Relaxed structures from a DFT study of N2 adsorbed on bare amorphous InGaZnO4

They can include metastable forms and reference structures, such as a clean host or a free molecule. Learned potentials proposed many of the starting structures, and made any amorphous part.

A slab (Ga12H6In12N2O51Zn12), relaxed in r2SCAN+rVV10 with the first 49 atoms held:
95
Lattice="10.829 0 0 0.3179 10.7511 0 0 0 28" pbc="T T F"
H 6.159 1.301 5.038
H 9.985 6.903 5
O 6.706 1.677 5.732
H 1.831 8.44 5.737
O 10.09 6.826 5.95
H 6.772 5.285 6.134
O 8.868 9.608 6.05
O 2.513 8.651 6.381
H 3.297 10.146 6.561
Zn 3.717 7.121 6.902
Zn 6.086 3.032 7.03
O 6.423 4.947 6.963
O 2.601 5.678 7.016
In 7.698 0.346 7.124
Zn 0.766 6.134 7.088
Ga 9.493 8.29 7.071
O 3.888 10.652 7.162
O 5.386 7.717 7.442
O 4.489 2.702 8.114
O 0.259 7.92 8.051
O 1.716 3.176 8.243
Zn 1.709 9.127 8.236
Ga 4.83 9.322 8.173
O 7.258 2.042 8.269
In 2.622 1.39 8.402
H 9.552 5.044 8.396
O 10.501 5.272 8.447
O 8.415 7.617 8.45
O 6.345 10.305 8.376
In 3.377 4.463 8.578
In 6.727 6.307 8.645
O 9.246 10.389 8.787
O 0.994 0.127 8.881
O 3.435 8.629 9.243
In 5.629 1.426 9.6
O 8.09 4.944 9.619
O 4.987 5.459 9.582
Ga 10.218 0.599 9.681
O 9.913 2.411 9.734
Zn 8.079 2.971 9.749
In 10.23 7.105 9.838
In 7.68 9.351 9.783
In 0.573 3.853 9.89
O 3.678 0.929 10.12
O 2.184 5.177 10.183
Zn 4.381 7.154 10.381
O 6.287 7.765 10.385
O 6.467 2.804 10.964
Zn 2.419 8.977 10.968
O 6.562 0.067 11.003
O 0.612 8.413 10.987
O 10.432 5.526 11.19
O 8.834 8.294 11.179
Zn 5.691 4.552 11.289
O 1.504 2.469 11.425
Ga 8.697 5 11.421
O 9.991 0.29 11.529
Ga 2.926 1.268 11.795
O 3.232 7.311 11.915
Ga 7.115 7.509 12.116
Ga 10.212 9.253 12.075
In 2.366 5.39 12.226
O 7.149 5.658 12.158
O 9.025 3.42 12.304
O 2.87 10.262 12.289
In 10.656 2.034 12.636
O 4.258 4.567 12.601
In 6.402 1.175 12.675
O 4.354 1.683 12.896
O 5.786 8.38 13.244
Zn 3.896 8.476 13.35
O 8.349 7.814 13.548
Ga 4.697 3.287 13.85
O 1.214 4.722 13.818
O 6.538 2.896 13.931
O 10.68 9.582 13.86
O 1.361 1.495 14.033
Ga 8.277 3.39 14.03
Zn 1.884 10.406 14.003
O 7.475 10.628 14.214
O 9.38 1.944 14.377
Ga 7.04 8.881 14.518
Zn 9.03 0.106 14.555
O 2.516 8.729 14.661
O 8.853 4.952 14.839
Zn 0.826 8.034 14.792
Ga 8.594 6.81 15.094
In 1.953 3.084 15.227
Ga 10.745 5.039 15.171
O 3.903 3.327 15.436
O 10.448 6.85 15.484
O 7.445 7.892 15.999
O 0.485 3.847 16.359
N 9.476 10.353 16.763
N 9.442 10.194 17.842

A slab (Ga12H6In12N2O51Zn12), relaxed in r2SCAN+rVV10 with the first 49 atoms held:
95
Lattice="10.829 0 0 0.3179 10.7511 0 0 0 28" pbc="T T F"
H 6.159 1.301 5.038
H 9.985 6.903 5
O 6.706 1.677 5.732
H 1.831 8.44 5.737
O 10.09 6.826 5.95
H 6.772 5.285 6.134
O 8.868 9.608 6.05
O 2.513 8.651 6.381
H 3.297 10.146 6.561
Zn 3.717 7.121 6.902
Zn 6.086 3.032 7.03
O 6.423 4.947 6.963
O 2.601 5.678 7.016
In 7.698 0.346 7.124
Zn 0.766 6.134 7.088
Ga 9.493 8.29 7.071
O 3.888 10.652 7.162
O 5.386 7.717 7.442
O 4.489 2.702 8.114
O 0.259 7.92 8.051
O 1.716 3.176 8.243
Zn 1.709 9.127 8.236
Ga 4.83 9.322 8.173
O 7.258 2.042 8.269
In 2.622 1.39 8.402
H 9.552 5.044 8.396
O 10.501 5.272 8.447
O 8.415 7.617 8.45
O 6.345 10.305 8.376
In 3.377 4.463 8.578
In 6.727 6.307 8.645
O 9.246 10.389 8.787
O 0.994 0.127 8.881
O 3.435 8.629 9.243
In 5.629 1.426 9.6
O 8.09 4.944 9.619
O 4.987 5.459 9.582
Ga 10.218 0.599 9.681
O 9.913 2.411 9.734
Zn 8.079 2.971 9.749
In 10.23 7.105 9.838
In 7.68 9.351 9.783
In 0.573 3.853 9.89
O 3.678 0.929 10.12
O 2.184 5.177 10.183
Zn 4.381 7.154 10.381
O 6.287 7.765 10.385
O 6.467 2.804 10.964
Zn 2.419 8.977 10.968
O 6.564 0.068 11.002
O 0.615 8.412 10.985
O 10.431 5.525 11.19
O 8.837 8.291 11.175
Zn 5.694 4.556 11.29
O 1.51 2.471 11.413
Ga 8.694 5.005 11.422
O 9.993 0.292 11.537
Ga 2.924 1.266 11.796
O 3.227 7.308 11.914
Ga 7.109 7.521 12.126
Ga 10.214 9.247 12.067
In 2.363 5.387 12.227
O 7.148 5.667 12.16
O 9.018 3.418 12.299
O 2.866 10.261 12.289
In 10.668 2.06 12.629
O 4.257 4.567 12.599
In 6.391 1.181 12.667
O 4.347 1.682 12.902
O 5.773 8.388 13.238
Zn 3.887 8.47 13.35
O 8.336 7.846 13.555
O 1.202 4.702 13.806
O 6.533 2.894 13.93
Ga 4.692 3.291 13.851
O 10.679 9.583 13.861
O 1.372 1.5 14.016
Ga 8.271 3.39 14.03
Zn 1.866 10.406 13.995
O 7.47 10.629 14.205
Zn 9.015 0.116 14.403
O 9.387 1.948 14.375
Ga 6.994 8.889 14.549
O 2.501 8.728 14.656
O 8.846 4.955 14.823
Zn 0.822 8.029 14.815
Ga 8.577 6.816 15.087
In 1.947 3.075 15.239
Ga 10.735 5.037 15.16
O 3.899 3.323 15.437
O 10.433 6.846 15.471
N 5.002 10.176 15.854
O 7.393 7.852 15.992
N 3.933 0.115 16.246
O 0.479 3.855 16.355
